Relaxed surfaces of PdHgZn17Te18 (Pmn21)

Miller indices refer to the conventional cell with roughly a = 13.1 Å, b = 26.2 Å, c = 6.2 Å. A slab's termination, or an adsorbate's site, needn't be the most stable one. Unless it was free, the lattice is the bulk crystal's, which may come from another functional.

A (010) slab (2 Hg, 2 Pd, 36 Te and 34 Zn atoms), relaxed in r2SCAN:
74
Lattice="6.163 0 0 0 13.0241 0 0 0 38.548" pbc="T T F"
Te 3.118 0 6.759
Te 2.98 4.374 7.182
Te 2.98 8.65 7.182
Zn 4.267 2.24 7.776
Zn 4.267 10.784 7.776
Zn 4.234 6.512 7.941
Pd 5.307 0 8.264
Hg 1.82 0 9.243
Zn 1.647 4.376 9.448
Zn 1.647 8.648 9.448
Te 0.008 2.295 9.641
Te 0.06 6.512 9.597
Te 0.008 10.729 9.641
Te 3.167 0 11.745
Te 3.104 4.354 11.705
Te 3.104 8.67 11.705
Zn 4.654 2.193 11.801
Zn 4.66 6.512 11.764
Zn 4.654 10.831 11.801
Zn 1.572 0 13.869
Te 0.055 2.179 13.922
Zn 1.579 4.353 13.873
Te 0.037 6.512 13.908
Zn 1.579 8.671 13.873
Te 0.055 10.845 13.922
Te 3.125 0 16.033
Te 3.125 4.342 16.034
Te 3.125 8.682 16.034
Zn 4.657 2.171 16.063
Zn 4.653 6.512 16.06
Zn 4.657 10.853 16.063
Zn 1.578 0 18.189
Te 0.045 2.17 18.209
Zn 1.577 4.341 18.186
Te 0.045 6.512 18.204
Zn 1.577 8.683 18.186
Te 0.045 10.854 18.209
Te 3.126 0 20.344
Te 3.126 4.342 20.339
Te 3.126 8.682 20.339
Zn 4.658 2.171 20.362
Zn 4.66 6.512 20.359
Zn 4.658 10.853 20.362
Zn 1.572 0 22.488
Te 0.043 2.17 22.514
Zn 1.576 4.341 22.485
Te 0.043 6.512 22.515
Zn 1.576 8.683 22.485
Te 0.043 10.854 22.514
Te 3.118 0 24.64
Te 3.137 4.333 24.626
Te 3.137 8.691 24.626
Zn 4.661 2.159 24.675
Zn 4.654 6.512 24.679
Zn 4.661 10.865 24.675
Zn 1.573 4.319 26.747
Zn 1.573 8.705 26.747
Zn 1.578 0 26.784
Te 0.023 2.158 26.843
Te 0.086 6.512 26.803
Te 0.023 10.866 26.843
Te 3.089 4.217 28.907
Te 3.089 8.807 28.907
Te 3.141 0 28.95
Zn 4.729 2.136 29.1
Zn 4.729 10.888 29.1
Hg 4.902 6.512 29.305
Pd 2.226 6.512 30.284
Zn 1.152 0 30.607
Zn 1.186 4.272 30.772
Zn 1.186 8.752 30.772
Te 6.062 2.138 31.366
Te 6.062 10.886 31.366
Te 0.036 6.512 31.789

A (010) slab (2 Hg, 2 Pd, 36 Te and 34 Zn atoms), relaxed in r2SCAN:
74
Lattice="6.163 0 0 0 13.0241 0 0 0 38.3643" pbc="T T F"
Te 3.023 0 6.989
Te 3.018 4.335 6.979
Te 3.018 8.689 6.979
Zn 4.232 2.171 7.712
Zn 4.223 6.512 7.688
Zn 4.232 10.853 7.712
Zn 1.614 0 9.212
Zn 1.623 4.337 9.213
Zn 1.623 8.687 9.213
Te 0.075 2.169 9.349
Te 0.079 6.512 9.31
Te 0.075 10.855 9.349
Te 3.102 0 11.442
Te 3.143 4.328 11.428
Te 3.143 8.696 11.428
Zn 4.664 2.146 11.498
Zn 4.666 6.512 11.46
Zn 4.664 10.878 11.498
Te 0.177 6.512 13.506
Zn 1.599 0 13.631
Zn 1.599 4.266 13.58
Zn 1.599 8.758 13.58
Te 0.022 2.142 13.651
Te 0.022 10.882 13.651
Hg 4.763 6.512 15.727
Te 3.137 0 15.81
Te 2.994 4.138 15.801
Te 2.994 8.886 15.801
Zn 4.716 2.142 15.869
Zn 4.716 10.882 15.869
Pd 2.415 6.512 17.052
Zn 1.538 0 17.922
Te 0.03 2.188 18.057
Zn 1.564 4.33 18.128
Zn 1.564 8.694 18.128
Te 0.03 10.836 18.057
Te 6.124 6.512 18.23
Te 3.043 0 20.134
Zn 4.646 2.182 20.236
Zn 4.646 10.842 20.236
Te 3.111 4.324 20.307
Te 3.111 8.7 20.307
Zn 4.619 6.512 20.442
Pd 5.497 0 21.313
Zn 1.634 4.37 22.495
Zn 1.634 8.654 22.495
Hg 1.682 0 22.637
Te 6.076 2.374 22.564
Te 0.056 6.512 22.554
Te 6.076 10.65 22.564
Te 3.104 4.37 24.714
Zn 4.68 6.512 24.733
Te 3.104 8.654 24.714
Zn 4.681 2.246 24.784
Zn 4.681 10.778 24.784
Te 3.258 0 24.858
Zn 1.585 0 26.904
Te 0.061 2.184 26.936
Zn 1.582 4.366 26.866
Te 0.021 6.512 26.922
Zn 1.582 8.658 26.866
Te 0.061 10.84 26.936
Te 3.157 4.343 29.015
Te 3.157 8.681 29.015
Te 3.161 0 29.055
Zn 4.705 2.175 29.151
Zn 4.696 6.512 29.153
Zn 4.705 10.849 29.151
Zn 1.141 0 30.676
Zn 1.151 4.341 30.652
Zn 1.151 8.683 30.652
Te 6.099 2.177 31.385
Te 6.105 6.512 31.375
Te 6.099 10.847 31.385
